Relaxed point defects in ZrSiTe4 (Cmc21)

Each is one defect in a periodic cell, named by the atoms that it adds and removes. Nearby atoms may have rearranged, and its site needn't be the most stable one. Unless it was free, the lattice is the bulk crystal's, which may come from another functional.

One Zr vacancy (Si8Te32Zr7, charge -2), loosely relaxed in r2SCAN+rVV10:
47
Lattice="5.9661 8.0476 0 3.9774 0 10.9837 9.9435 -8.0476 0" pbc="T T T"
Te 14.064 1.817 1.935
Te 5.879 1.62 2.012
Te 9.925 1.626 2.025
Te 11.907 -6.24 2.082
Si 6.007 -3.74 2.099
Si 7.96 4.334 2.089
Si 4.008 4.362 2.1
Si 10.045 -4.067 2.188
Te 8.067 -2.181 2.437
Te 4.015 -2.04 2.438
Te 6.011 6.061 2.439
Te 11.906 -2.115 2.47
Te 13.977 -4.511 4.568
Te 7.977 3.531 4.57
Te 11.955 3.518 4.588
Te 9.972 -4.583 4.726
Te 6.011 -0.372 5.084
Te 9.92 -0.373 5.132
Te 13.918 -0.338 5.068
Te 8.02 7.707 5.093
Zr 8.003 -2.526 5.529
Zr 11.956 -2.527 5.516
Zr 15.944 -2.495 5.487
Zr 9.968 5.533 5.488
Te 5.999 -1.614 7.538
Te 13.982 -1.626 7.523
Te 7.941 6.39 7.527
Si 11.972 -4.382 7.638
Te 10.099 -1.683 7.628
Si 9.941 3.71 7.6
Si 13.933 3.705 7.633
Si 5.927 3.721 7.671
Te 13.907 -6.061 7.877
Te 7.934 2.031 7.91
Te 11.927 2.006 7.911
Te 15.897 1.994 7.942
Te 11.656 -3.341 9.97
Te 15.846 -3.436 10.07
Te 9.915 4.538 10.068
Te 13.804 4.494 10.109
Te 13.879 0.321 10.601
Te 9.877 0.35 10.555
Te 17.844 0.431 10.595
Te 5.871 0.559 10.665
Zr 11.886 2.472 10.975
Zr 15.893 2.503 10.962
Zr 7.904 2.555 10.954

One Zr vacancy (Si8Te32Zr7, charge -4), loosely relaxed in r2SCAN+rVV10:
47
Lattice="5.9661 8.0476 0 3.9774 0 10.9837 9.9435 -8.0476 0" pbc="T T T"
Zr 11.938 2.463 0.017
Si 10.014 -4.117 2.017
Te 5.911 1.609 2.018
Te 9.877 1.61 2.029
Si 6.012 -3.756 2.113
Si 13.914 -3.66 2.066
Si 7.948 4.342 2.086
Te 11.943 -6.363 2.175
Te 13.88 1.629 2.17
Te 11.915 -2.09 2.425
Te 6.01 6.065 2.408
Te 4 -2.06 2.453
Te 7.978 -2.143 2.457
Te 13.978 -4.454 4.529
Te 11.928 3.544 4.614
Te 7.963 3.554 4.577
Te 9.97 -4.506 4.664
Te 13.895 -0.286 5.042
Te 6.006 -0.362 5.124
Te 9.903 -0.333 5.133
Te 8.033 7.75 5.11
Zr 7.997 -2.51 5.522
Zr 11.95 -2.479 5.487
Zr 15.931 -2.443 5.475
Zr 9.943 5.554 5.51
Te 13.965 -1.638 7.527
Si 11.994 -4.364 7.591
Te 10.1 -1.696 7.625
Te 5.986 -1.62 7.574
Si 5.926 3.744 7.608
Si 9.929 3.721 7.609
Si 13.964 3.7 7.625
Te 7.902 6.358 7.578
Te 13.934 -6.052 7.729
Te 7.933 2.034 7.904
Te 11.937 2.013 7.918
Te 15.927 1.987 7.927
Te 11.714 -3.383 9.97
Te 15.949 -3.438 10.02
Te 9.954 4.505 10.089
Te 13.852 4.464 10.118
Te 9.892 0.335 10.565
Te 13.905 0.313 10.597
Te 17.959 0.53 10.647
Te 5.881 0.52 10.702
Zr 7.886 2.526 10.978
Zr 11.889 2.467 10.978

One Zr vacancy (Si8Te32Zr7, charge -1, atomic moments summing to 0.6 μB), relaxed in r2SCAN+rVV10:
47
Lattice="5.9661 8.0476 0 3.9774 0 10.9837 9.9435 -8.0476 0" pbc="T T T"
Te 14.05 1.809 1.941
Te 11.892 -6.261 2.023
Te 5.898 1.607 2.013
Te 9.928 1.614 2.021
Si 5.997 -3.747 2.103
Si 4.012 4.328 2.112
Si 7.962 4.321 2.089
Si 10.011 -4.032 2.219
Te 8.057 -2.172 2.436
Te 4.011 -2.042 2.432
Te 6.004 6.039 2.434
Te 11.911 -2.135 2.466
Te 13.979 -4.537 4.589
Te 7.979 3.532 4.573
Te 11.953 3.513 4.591
Te 9.979 -4.597 4.74
Te 6.01 -0.361 5.08
Te 9.93 -0.374 5.105
Te 13.917 -0.333 5.06
Te 8.018 7.724 5.074
Zr 7.995 -2.528 5.519
Zr 11.962 -2.537 5.512
Zr 15.948 -2.486 5.474
Zr 9.967 5.545 5.479
Te 6.003 -1.604 7.526
Te 13.982 -1.616 7.511
Te 7.948 6.426 7.51
Te 10.078 -1.652 7.587
Si 5.971 3.738 7.646
Si 9.952 3.725 7.593
Si 13.936 3.713 7.632
Si 11.978 -4.351 7.685
Te 7.963 2.031 7.902
Te 11.93 2.014 7.915
Te 13.954 -6.031 8.008
Te 15.907 2.001 7.96
Te 15.897 -3.4 10.039
Te 11.65 -3.336 10.013
Te 9.899 4.549 10.071
Te 13.783 4.513 10.105
Te 9.855 0.318 10.567
Te 13.859 0.3 10.601
Te 5.826 0.559 10.605
Te 17.803 0.359 10.651
Zr 7.928 2.532 10.946
Zr 11.889 2.46 10.967
Zr 15.888 2.498 10.96

One Zr vacancy (Si8Te32Zr7, charge -3, atomic moments summing to 0.6 μB), loosely relaxed in r2SCAN+rVV10:
47
Lattice="5.9661 8.0476 0 3.9774 0 10.9837 9.9435 -8.0476 0" pbc="T T T"
Te 5.907 1.619 2.014
Te 9.912 1.624 2.024
Te 13.992 1.734 2.023
Te 11.936 -6.303 2.142
Si 10.042 -4.084 2.099
Si 6.016 -3.741 2.097
Si 13.939 -3.672 2.085
Si 7.957 4.339 2.088
Te 8.025 -2.152 2.444
Te 4.009 -2.051 2.446
Te 6.016 6.061 2.429
Te 11.927 -2.093 2.455
Te 13.969 -4.485 4.549
Te 7.972 3.545 4.576
Te 11.939 3.533 4.593
Te 9.971 -4.538 4.692
Te 6.01 -0.364 5.104
Te 9.912 -0.35 5.133
Te 13.915 -0.312 5.071
Te 8.023 7.732 5.106
Zr 7.999 -2.516 5.519
Zr 11.955 -2.501 5.505
Zr 15.938 -2.473 5.487
Zr 9.96 5.545 5.5
Te 13.979 -1.628 7.53
Te 7.931 6.38 7.549
Si 11.988 -4.379 7.611
Te 10.097 -1.69 7.62
Te 5.995 -1.617 7.555
Si 5.923 3.728 7.649
Si 9.931 3.716 7.606
Si 13.951 3.706 7.625
Te 13.923 -6.064 7.796
Te 7.928 2.029 7.91
Te 11.931 2.017 7.912
Te 15.915 1.991 7.933
Te 11.691 -3.372 9.969
Te 15.858 -3.454 10.06
Te 9.924 4.521 10.081
Te 13.821 4.484 10.109
Te 9.879 0.346 10.56
Te 13.881 0.317 10.598
Te 17.855 0.424 10.622
Te 5.863 0.539 10.691
Zr 7.891 2.539 10.97
Zr 11.891 2.472 10.975
Zr 15.906 2.486 10.973

One Si vacancy (Si7Te32Zr8, charge +2), relaxed in r2SCAN+rVV10:
47
Lattice="5.9661 8.0476 0 3.9774 0 10.9837 9.9435 -8.0476 0" pbc="T T T"
Zr 3.931 2.427 0.019
Zr 7.937 2.466 0.009
Te 11.795 -6.5 1.975
Te 13.844 1.481 1.955
Te 9.898 1.613 2.047
Si 5.996 -3.81 2.136
Te 5.916 1.614 2.074
Si 7.96 4.269 2.136
Si 3.949 4.263 2.15
Te 4.039 -2.095 2.498
Te 5.953 5.955 2.504
Te 7.983 -2.04 2.551
Te 11.957 -1.986 2.592
Te 9.979 -3.811 3.587
Te 13.752 -4.51 4.646
Te 7.978 3.506 4.624
Te 12.142 3.519 4.635
Te 7.981 7.686 5.11
Te 5.936 -0.276 5.173
Te 9.971 -0.167 5.211
Te 14.026 -0.245 5.19
Zr 15.928 -2.519 5.538
Zr 9.985 5.521 5.528
Zr 7.938 -2.332 5.558
Zr 12.037 -2.3 5.576
Te 8.01 6.403 7.536
Si 11.978 -4.271 7.613
Te 5.957 -1.594 7.592
Te 9.991 -1.559 7.579
Te 14.049 -1.545 7.616
Si 9.953 3.694 7.646
Si 13.922 3.796 7.611
Si 5.967 3.674 7.654
Te 13.898 -6.064 7.842
Te 15.918 2.11 7.805
Te 7.962 1.997 7.947
Te 11.97 2.051 7.944
Te 11.95 -3.599 10.149
Te 9.874 4.477 10.132
Te 13.89 4.515 10.123
Te 15.807 -3.632 10.158
Te 17.821 0.178 10.495
Te 5.973 0.186 10.563
Te 9.937 0.267 10.647
Te 13.908 0.286 10.611
Zr 13.862 -5.767 10.818
Zr 15.881 2.447 10.933

One Si vacancy (Si7Te32Zr8, charge -2), loosely relaxed in r2SCAN+rVV10:
47
Lattice="5.9661 8.0476 0 3.9774 0 10.9837 9.9435 -8.0476 0" pbc="T T T"
Zr 7.927 2.461 0.014
Zr 11.934 2.491 0.073
Te 11.804 -6.257 1.988
Te 5.865 1.717 2.006
Te 14.095 1.878 1.997
Si 13.924 -3.627 2.092
Te 9.909 1.578 2.077
Si 7.96 4.288 2.109
Si 5.969 -3.686 2.171
Te 3.943 -2.072 2.436
Te 6.048 6.006 2.406
Te 12.096 -1.873 2.513
Te 7.807 -1.911 2.557
Te 13.955 -4.523 4.538
Te 9.977 -4.505 4.636
Te 7.969 3.548 4.611
Te 11.927 3.481 4.62
Te 6.167 -0.564 4.808
Te 13.76 -0.532 4.815
Te 7.961 7.757 5.132
Te 9.947 -0.344 5.204
Zr 11.905 -2.55 5.525
Zr 15.888 -2.484 5.47
Zr 10.003 5.553 5.484
Zr 7.99 -2.572 5.578
Te 13.988 -1.581 7.529
Te 7.982 6.421 7.515
Si 11.931 -4.349 7.635
Te 5.925 -1.666 7.574
Te 9.972 -1.647 7.609
Si 5.941 3.743 7.601
Si 9.983 3.742 7.6
Si 13.934 3.68 7.676
Te 13.93 -6.067 7.831
Te 7.941 2.048 7.912
Te 11.931 1.999 7.942
Te 15.928 1.993 8.001
Te 11.941 -3.53 10.141
Te 15.842 -3.497 10.092
Te 9.932 4.515 10.083
Te 13.896 4.476 10.147
Te 5.989 0.304 10.632
Te 9.907 0.324 10.612
Te 13.909 0.301 10.618
Te 17.854 0.327 10.679
Zr 13.923 -5.597 10.783
Zr 7.923 2.536 10.965

One Si vacancy (Si7Te32Zr8, charge +1, atomic moments summing to 0.6 μB), loosely relaxed in r2SCAN+rVV10:
47
Lattice="5.9661 8.0476 0 3.9774 0 10.9837 9.9435 -8.0476 0" pbc="T T T"
Te 11.778 -6.45 1.967
Te 5.887 1.644 2.03
Te 9.876 1.626 2.049
Te 13.877 1.581 1.968
Si 5.982 -3.715 2.132
Si 7.906 4.298 2.111
Si 13.85 -3.816 2.159
Te 3.957 -2.056 2.455
Te 7.831 -1.933 2.509
Te 5.895 5.986 2.467
Te 11.669 -2.309 2.654
Te 10.153 -4.131 4.226
Te 7.996 3.529 4.594
Te 12.055 3.526 4.602
Te 13.949 -4.497 4.664
Te 6.003 -0.338 5.075
Te 14.007 -0.261 5.131
Te 8.013 7.732 5.097
Te 10 -0.213 5.204
Zr 15.951 -2.488 5.509
Zr 7.988 -2.412 5.485
Zr 9.989 5.537 5.488
Zr 12.043 -2.367 5.624
Te 5.984 -1.604 7.541
Te 8.034 6.438 7.516
Te 9.985 -1.565 7.589
Te 14.084 -1.505 7.591
Si 5.984 3.69 7.622
Si 9.967 3.708 7.612
Si 13.949 3.775 7.589
Si 11.994 -4.288 7.65
Te 13.921 -6.071 7.843
Te 7.97 2.002 7.907
Te 11.976 2.054 7.924
Te 15.944 2.091 7.867
Te 15.817 -3.603 10.123
Te 9.88 4.496 10.096
Te 13.893 4.518 10.093
Te 11.956 -3.57 10.169
Te 5.983 0.219 10.564
Te 17.823 0.21 10.553
Te 9.934 0.299 10.603
Te 13.905 0.291 10.627
Zr 13.865 -5.728 10.805
Zr 7.91 2.447 10.971
Zr 11.907 2.48 10.977
Zr 15.873 2.476 10.969

One Si vacancy (Si7Te32Zr8, charge -3, atomic moments summing to 0.6 μB), loosely relaxed in r2SCAN+rVV10:
47
Lattice="5.9661 8.0476 0 3.9774 0 10.9837 9.9435 -8.0476 0" pbc="T T T"
Zr 7.93 2.464 0.004
Zr 11.946 2.492 0.068
Te 11.809 -6.264 2.002
Te 5.858 1.704 1.997
Te 14.103 1.876 2.018
Si 13.91 -3.635 2.089
Te 9.914 1.555 2.069
Si 7.962 4.277 2.105
Si 5.973 -3.697 2.17
Te 3.945 -2.08 2.437
Te 6.041 5.991 2.411
Te 7.814 -1.923 2.549
Te 12.077 -1.884 2.507
Te 13.955 -4.517 4.544
Te 9.972 -4.484 4.643
Te 11.928 3.485 4.627
Te 7.968 3.552 4.611
Te 6.155 -0.546 4.803
Te 13.781 -0.507 4.819
Te 7.965 7.763 5.113
Te 9.95 -0.332 5.179
Zr 11.916 -2.531 5.524
Zr 15.888 -2.474 5.475
Zr 10.002 5.561 5.483
Zr 7.988 -2.554 5.573
Te 13.978 -1.606 7.539
Te 7.985 6.428 7.514
Si 11.926 -4.341 7.634
Te 5.926 -1.67 7.578
Te 9.973 -1.639 7.602
Si 5.937 3.746 7.605
Si 9.98 3.743 7.595
Si 13.944 3.687 7.667
Te 13.924 -6.061 7.838
Te 7.938 2.049 7.901
Te 11.935 2.005 7.92
Te 15.926 1.992 7.99
Te 11.933 -3.527 10.137
Te 15.843 -3.487 10.09
Te 9.934 4.51 10.08
Te 13.898 4.469 10.146
Te 9.903 0.305 10.622
Te 13.912 0.284 10.614
Te 5.99 0.284 10.664
Te 17.864 0.304 10.723
Zr 13.923 -5.583 10.802
Zr 7.909 2.546 10.954

One Te vacancy (Si8Te31Zr8, charge +2), relaxed in r2SCAN+rVV10:
47
Lattice="5.9661 8.0476 0 3.9774 0 10.9837 9.9435 -8.0476 0" pbc="T T T"
Zr 3.966 2.451 0.006
Zr 7.899 2.468 0.002
Zr 11.92 2.469 0.092
Te 1.962 1.614 2.048
Te 9.87 1.588 2.028
Te 13.901 1.557 2.035
Si 9.964 -3.768 2.121
Te 5.922 1.573 2.056
Si 3.981 4.325 2.094
Si 7.943 4.314 2.101
Si 5.98 -3.734 2.153
Te 3.995 -2.062 2.434
Te 7.979 -2.06 2.391
Te 11.939 -2.04 2.4
Te 5.977 6.012 2.429
Te 9.981 -4.543 4.617
Te 13.947 -4.483 4.593
Te 7.975 3.52 4.587
Te 11.955 3.534 4.616
Te 9.961 -0.26 5.082
Te 7.982 7.757 5.097
Te 6.007 -0.365 5.162
Te 13.932 -0.312 5.17
Zr 8.034 -2.489 5.417
Zr 11.932 -2.464 5.417
Zr 15.959 -2.485 5.475
Zr 9.923 5.546 5.489
Te 9.985 -1.588 7.477
Te 7.98 6.48 7.53
Si 12.335 -4.062 7.563
Te 5.95 -1.675 7.598
Te 13.999 -1.656 7.584
Si 6.053 3.731 7.604
Si 9.867 3.721 7.612
Si 13.547 4.009 7.61
Te 13.965 -6 7.906
Te 7.949 1.977 7.936
Te 11.899 2.067 7.919
Te 11.828 -3.603 10.023
Te 15.877 -3.547 10.092
Te 9.901 4.511 10.097
Te 13.934 4.46 10.097
Te 17.86 0.343 10.533
Te 5.949 0.287 10.628
Te 9.931 0.283 10.61
Te 13.927 0.342 10.553
Zr 13.933 -5.587 10.977

One Te vacancy (Si8Te31Zr8, charge -2), loosely relaxed in r2SCAN+rVV10:
47
Lattice="5.9661 8.0476 0 3.9774 0 10.9837 9.9435 -8.0476 0" pbc="T T T"
Zr 7.925 2.487 0.023
Zr 11.914 2.464 0.023
Te 1.941 1.581 2.011
Te 5.922 1.643 1.99
Te 13.912 1.584 2.036
Si 9.944 -3.761 2.07
Si 5.966 -3.722 2.148
Si 13.921 -3.718 2.138
Te 9.915 1.582 2.083
Si 7.959 4.328 2.13
Te 3.993 -2.012 2.473
Te 7.994 -2.027 2.462
Te 11.905 -2.035 2.464
Te 5.975 6.024 2.478
Te 13.992 -4.558 4.614
Te 9.908 -4.492 4.569
Te 11.874 3.481 4.616
Te 7.999 3.612 4.642
Te 6.075 -0.316 4.853
Te 13.797 -0.308 5.151
Te 7.941 7.806 5.164
Zr 11.982 -2.595 5.467
Zr 7.814 -2.496 5.479
Zr 15.933 -2.468 5.512
Zr 10.043 5.667 5.518
Te 9.964 -1.434 7.067
Te 13.94 -1.661 7.532
Te 7.992 6.45 7.548
Si 11.917 -4.362 7.612
Si 6.005 3.702 7.604
Si 10.034 3.803 7.634
Si 13.884 3.802 7.648
Te 5.963 -1.958 7.682
Te 13.952 -6.039 7.893
Te 7.963 2.02 7.914
Te 11.944 2.047 7.944
Te 15.902 2.031 7.934
Te 11.896 -3.568 10.09
Te 15.872 -3.533 10.09
Te 9.921 4.499 10.145
Te 13.922 4.499 10.156
Te 5.988 0.314 10.483
Te 9.929 0.299 10.56
Te 13.892 0.292 10.636
Te 17.882 0.296 10.581
Zr 13.93 -5.599 10.956
Zr 7.939 2.473 10.969

One Te vacancy (Si8Te31Zr8, charge -4, atomic moments summing to 1.2 μB), loosely relaxed in r2SCAN+rVV10:
47
Lattice="5.9661 8.0476 0 3.9774 0 10.9837 9.9435 -8.0476 0" pbc="T T T"
Zr 7.992 2.39 0.034
Zr 11.832 2.354 0.119
Te 1.988 1.644 2.029
Te 13.953 1.606 1.978
Te 5.945 1.724 2.018
Si 9.933 -3.761 2.11
Si 7.994 4.239 2.125
Si 3.97 4.342 2.056
Si 5.939 -3.817 2.173
Te 9.875 1.807 2.22
Te 7.96 -2.057 2.417
Te 11.917 -2.026 2.387
Te 3.995 -2.099 2.493
Te 5.971 5.995 2.455
Te 13.927 -4.483 4.551
Te 9.942 -4.442 4.657
Te 7.931 3.608 4.655
Te 11.951 3.574 4.676
Te 5.935 -0.338 4.805
Te 13.947 -0.306 4.848
Te 7.959 7.753 4.97
Te 9.954 -0.201 5.105
Zr 11.989 -2.401 5.429
Zr 7.917 -2.364 5.478
Zr 15.892 -2.383 5.52
Zr 9.944 5.656 5.558
Te 9.992 -1.552 7.493
Si 12.371 -4.089 7.62
Te 13.874 -1.965 7.612
Si 6.059 3.771 7.6
Si 9.893 3.774 7.641
Te 6.013 -1.878 7.679
Si 13.507 4.03 7.724
Te 7.927 6.345 7.653
Te 14.019 -6.043 7.879
Te 7.97 2 7.931
Te 11.887 2.06 7.935
Te 11.813 -3.714 10.094
Te 15.896 -3.574 10.108
Te 14.031 0.445 10.119
Te 9.962 4.453 10.149
Te 13.977 4.456 10.206
Te 17.87 0.3 10.501
Te 5.972 0.232 10.647
Te 9.955 0.24 10.662
Zr 13.935 -5.6 10.957
Zr 7.956 2.451 10.97

One Te vacancy (Si8Te31Zr8, charge +1, atomic moments summing to 0.5 μB), relaxed in r2SCAN+rVV10:
47
Lattice="5.9661 8.0476 0 3.9774 0 10.9837 9.9435 -8.0476 0" pbc="T T T"
Zr 3.957 2.462 0.005
Zr 7.901 2.46 0.006
Zr 11.92 2.462 0.079
Te 13.913 1.511 2.02
Te 1.968 1.602 2.048
Te 9.869 1.567 2.025
Si 9.962 -3.778 2.139
Te 5.91 1.585 2.059
Si 3.979 4.333 2.095
Si 7.943 4.304 2.1
Si 5.988 -3.752 2.154
Te 3.997 -2.076 2.431
Te 7.981 -2.068 2.413
Te 11.932 -2.038 2.406
Te 5.983 6.014 2.428
Te 9.982 -4.521 4.647
Te 13.941 -4.478 4.593
Te 7.968 3.543 4.595
Te 11.964 3.521 4.622
Te 5.986 -0.334 5.085
Te 13.941 -0.275 5.089
Te 9.956 -0.247 5.103
Te 7.987 7.764 5.094
Zr 8.003 -2.472 5.443
Zr 11.948 -2.439 5.433
Zr 15.94 -2.461 5.479
Zr 9.952 5.557 5.489
Te 13.954 -1.671 7.548
Te 9.984 -1.579 7.492
Te 7.988 6.482 7.521
Si 12.303 -4.068 7.605
Te 6.005 -1.72 7.562
Si 6.037 3.743 7.607
Si 9.883 3.721 7.613
Si 13.598 3.959 7.64
Te 13.959 -5.998 7.905
Te 7.943 1.987 7.939
Te 11.904 2.052 7.922
Te 11.844 -3.584 10.07
Te 15.872 -3.543 10.1
Te 9.906 4.502 10.103
Te 13.928 4.463 10.124
Te 13.938 0.336 10.531
Te 17.842 0.359 10.475
Te 5.946 0.276 10.624
Te 9.922 0.284 10.615
Zr 13.927 -5.588 10.982

One Te vacancy (Si8Te31Zr8, charge -3, atomic moments summing to 0.6 μB), loosely relaxed in r2SCAN+rVV10:
47
Lattice="5.9661 8.0476 0 3.9774 0 10.9837 9.9435 -8.0476 0" pbc="T T T"
Zr 7.883 2.443 0.007
Zr 11.914 2.408 0.111
Te 13.953 1.503 1.95
Te 1.988 1.64 2.044
Te 5.913 1.766 2.025
Si 9.947 -3.782 2.128
Te 9.831 1.551 2.054
Si 3.965 4.333 2.069
Si 7.943 4.297 2.086
Si 5.994 -3.785 2.168
Te 7.966 -2.074 2.446
Te 11.919 -2.037 2.396
Te 5.97 6.011 2.449
Te 4.008 -2.096 2.467
Te 13.928 -4.454 4.579
Te 11.965 3.52 4.638
Te 7.959 3.592 4.598
Te 9.972 -4.414 4.684
Te 5.955 -0.368 4.76
Te 13.976 -0.236 4.87
Te 7.992 7.726 4.943
Te 9.942 -0.2 5.122
Zr 7.916 -2.383 5.487
Zr 15.893 -2.378 5.511
Zr 12.005 -2.336 5.451
Zr 9.982 5.628 5.524
Te 9.977 -1.543 7.51
Si 6.066 3.778 7.6
Si 9.897 3.752 7.626
Te 7.961 6.356 7.584
Si 12.419 -4 7.655
Te 6.01 -1.907 7.678
Te 13.91 -1.878 7.66
Si 13.508 4.007 7.714
Te 14.019 -6 7.877
Te 7.956 1.996 7.914
Te 11.889 2.029 7.936
Te 11.848 -3.657 10.137
Te 15.895 -3.561 10.108
Te 9.917 4.493 10.116
Te 13.967 4.412 10.2
Te 17.847 0.348 10.382
Te 13.929 0.311 10.507
Te 5.959 0.24 10.656
Te 9.911 0.242 10.681
Zr 13.929 -5.596 10.965
Zr 7.934 2.457 10.966

One Te vacancy (Si8Te31Zr8, charge -5, atomic moments summing to 0.6 μB), loosely relaxed in r2SCAN+rVV10:
47
Lattice="5.9661 8.0476 0 3.9774 0 10.9837 9.9435 -8.0476 0" pbc="T T T"
Zr 8.033 2.382 0.027
Zr 11.814 2.319 0.149
Te 13.961 1.522 1.981
Te 2.01 1.636 2.029
Te 5.95 1.75 1.998
Si 9.918 -3.755 2.09
Si 8.025 4.239 2.126
Si 3.981 4.354 2.053
Si 5.924 -3.809 2.193
Te 9.882 1.829 2.263
Te 7.969 -2.044 2.426
Te 11.912 -2.031 2.377
Te 5.986 5.999 2.448
Te 3.995 -2.062 2.484
Te 13.921 -4.495 4.54
Te 9.925 -4.405 4.634
Te 7.927 3.645 4.662
Te 11.969 3.602 4.688
Te 5.936 -0.298 4.804
Te 13.924 -0.245 4.937
Te 7.942 7.767 5.002
Te 9.964 -0.187 5.114
Zr 11.993 -2.396 5.432
Zr 15.849 -2.376 5.518
Zr 7.897 -2.322 5.5
Zr 9.95 5.685 5.551
Te 9.997 -1.544 7.495
Si 12.365 -4.164 7.619
Te 13.831 -2.077 7.637
Si 6.049 3.76 7.584
Si 9.886 3.796 7.619
Te 7.898 6.306 7.645
Te 5.989 -1.887 7.716
Si 13.463 4.076 7.74
Te 14.046 -6.098 7.874
Te 7.978 2.009 7.925
Te 11.856 2.083 7.933
Te 14.08 0.52 9.936
Te 11.822 -3.773 10.115
Te 15.887 -3.601 10.099
Te 9.982 4.434 10.144
Te 14.002 4.464 10.217
Te 17.865 0.279 10.482
Te 6.002 0.213 10.657
Te 9.979 0.239 10.654
Zr 13.93 -5.637 10.964
Zr 7.967 2.454 10.961

One interstitial Zr atom (Si8Te32Zr9, charge +2), loosely relaxed in r2SCAN+rVV10:
49
Lattice="5.9661 8.0476 0 3.9774 0 10.9837 9.9435 -8.0476 0" pbc="T T T"
Zr 3.967 2.497 0.053
Te 9.922 1.74 1.874
Si 5.962 -3.699 1.959
Te 5.948 1.579 2.036
Te 13.877 1.623 2.017
Si 7.983 4.377 2.019
Si 9.949 -3.709 2.059
Te 1.954 1.596 2.058
Si 3.985 4.314 2.153
Te 3.994 -2.006 2.42
Te 7.941 -2.028 2.38
Te 11.978 -2.037 2.391
Te 5.986 6.025 2.506
Te 11.997 3.635 4.543
Te 9.943 -4.457 4.555
Te 13.939 -4.489 4.639
Te 7.9 3.606 4.564
Te 10 -0.32 4.702
Te 13.915 -0.248 5.134
Te 7.961 7.778 5.135
Te 5.97 -0.248 5.165
Zr 8.041 -2.387 5.457
Zr 11.923 -2.447 5.488
Zr 15.86 -2.43 5.537
Zr 9.953 5.649 5.457
Zr 9.97 2.134 5.908
Te 6.041 -1.632 7.55
Te 7.956 6.434 7.544
Si 11.948 -4.312 7.602
Si 8.223 -4.173 7.6
Te 9.934 -1.951 7.607
Te 13.894 -1.541 7.555
Si 5.873 3.747 7.615
Si 9.979 4.077 7.788
Te 13.94 -6.041 7.924
Te 15.973 2.031 7.854
Te 11.921 2.134 7.938
Te 7.94 2.114 7.964
Te 11.933 -3.555 10.097
Te 15.887 -3.541 10.099
Te 13.875 4.511 10.09
Te 9.886 4.637 10.242
Te 13.879 0.312 10.508
Te 5.978 0.317 10.608
Te 9.924 0.331 10.57
Te 17.883 0.283 10.611
Zr 15.907 2.478 10.891
Zr 13.908 -5.59 10.976
Zr 11.892 2.503 10.951

One interstitial Zr atom (Si8Te32Zr9, charge +4), loosely relaxed in r2SCAN+rVV10:
49
Lattice="5.9661 8.0476 0 3.9774 0 10.9837 9.9435 -8.0476 0" pbc="T T T"
Zr 11.973 2.432 0.015
Zr 3.94 2.536 0.031
Zr 7.982 5.843 0.4
Te 11.85 -6.378 2.003
Si 6.078 -3.746 2.107
Si 13.828 -3.683 2.135
Si 9.935 -3.643 2.126
Te 9.94 1.622 2.058
Te 5.884 1.671 2.09
Te 13.918 1.652 2.077
Si 7.975 3.935 2.3
Te 4 -2.11 2.492
Te 7.961 -1.969 2.461
Te 11.928 -1.952 2.465
Te 6.005 5.958 2.5
Te 9.985 -4.455 4.607
Te 13.946 -4.451 4.604
Te 11.946 3.594 4.607
Te 7.972 3.475 4.768
Te 13.96 -0.257 5.15
Te 5.967 -0.24 5.16
Te 9.958 -0.238 5.15
Te 7.977 7.772 5.164
Zr 7.995 -2.433 5.492
Zr 11.945 -2.421 5.523
Zr 9.954 5.595 5.531
Zr 15.932 -2.454 5.555
Te 6.012 -1.61 7.53
Si 13.957 3.649 7.46
Si 10.001 3.692 7.529
Si 11.924 -4.27 7.621
Te 13.953 -1.56 7.565
Te 9.97 -1.548 7.556
Si 5.959 3.767 7.647
Te 7.994 6.48 7.569
Te 13.9 -5.962 7.906
Te 11.949 1.996 7.9
Te 15.937 2.023 7.934
Te 7.977 2.066 7.964
Te 13.962 4.433 10.038
Te 11.834 -3.474 10.118
Te 15.877 -3.501 10.129
Te 9.863 4.489 10.067
Te 5.905 0.486 10.427
Te 9.892 0.318 10.648
Te 13.912 0.293 10.6
Te 17.912 0.306 10.639
Zr 11.921 2.385 10.943
Zr 13.823 -5.464 10.964

One interstitial Zr atom (Si8Te32Zr9, charge -2), loosely relaxed in r2SCAN+rVV10:
49
Lattice="5.9661 8.0476 0 3.9774 0 10.9837 9.9435 -8.0476 0" pbc="T T T"
Zr 7.97 2.415 0.001
Zr 11.826 2.382 0.01
Si 5.936 -3.739 2.014
Te 1.954 1.545 2
Te 13.894 1.557 2.043
Te 5.907 1.698 1.951
Si 7.998 4.326 2.007
Si 9.928 -3.748 2.05
Te 9.89 1.911 2.138
Si 3.961 4.277 2.06
Te 11.951 -2.086 2.377
Te 3.994 -2.026 2.411
Te 7.969 -2.041 2.379
Te 5.923 5.991 2.469
Te 9.906 -4.47 4.566
Te 13.897 -4.523 4.567
Te 7.891 3.706 4.559
Te 12.048 3.67 4.558
Te 10.028 -0.352 4.707
Te 6.045 -0.283 4.755
Te 7.929 7.806 5.108
Te 13.893 -0.296 5.198
Zr 10.043 5.771 5.447
Zr 11.907 -2.501 5.484
Zr 15.832 -2.454 5.507
Zr 7.982 -2.321 5.493
Zr 9.936 2.218 5.819
Si 5.913 3.653 7.538
Te 7.961 6.431 7.495
Si 11.941 -4.359 7.598
Si 8.243 -4.15 7.626
Te 5.962 -1.895 7.63
Te 13.865 -1.755 7.551
Te 9.936 -1.958 7.666
Si 10.369 4.095 7.748
Te 13.927 -6.1 7.886
Te 7.885 1.952 7.859
Te 12.005 2.048 7.895
Te 15.965 2.003 7.904
Te 15.864 -3.604 10.034
Te 11.896 -3.651 10.111
Te 13.89 4.457 10.137
Te 9.891 4.472 10.193
Te 13.867 0.326 10.319
Te 5.964 0.248 10.539
Te 17.865 0.232 10.625
Te 9.93 0.255 10.581
Zr 7.941 2.437 10.929
Zr 13.899 -5.642 10.961
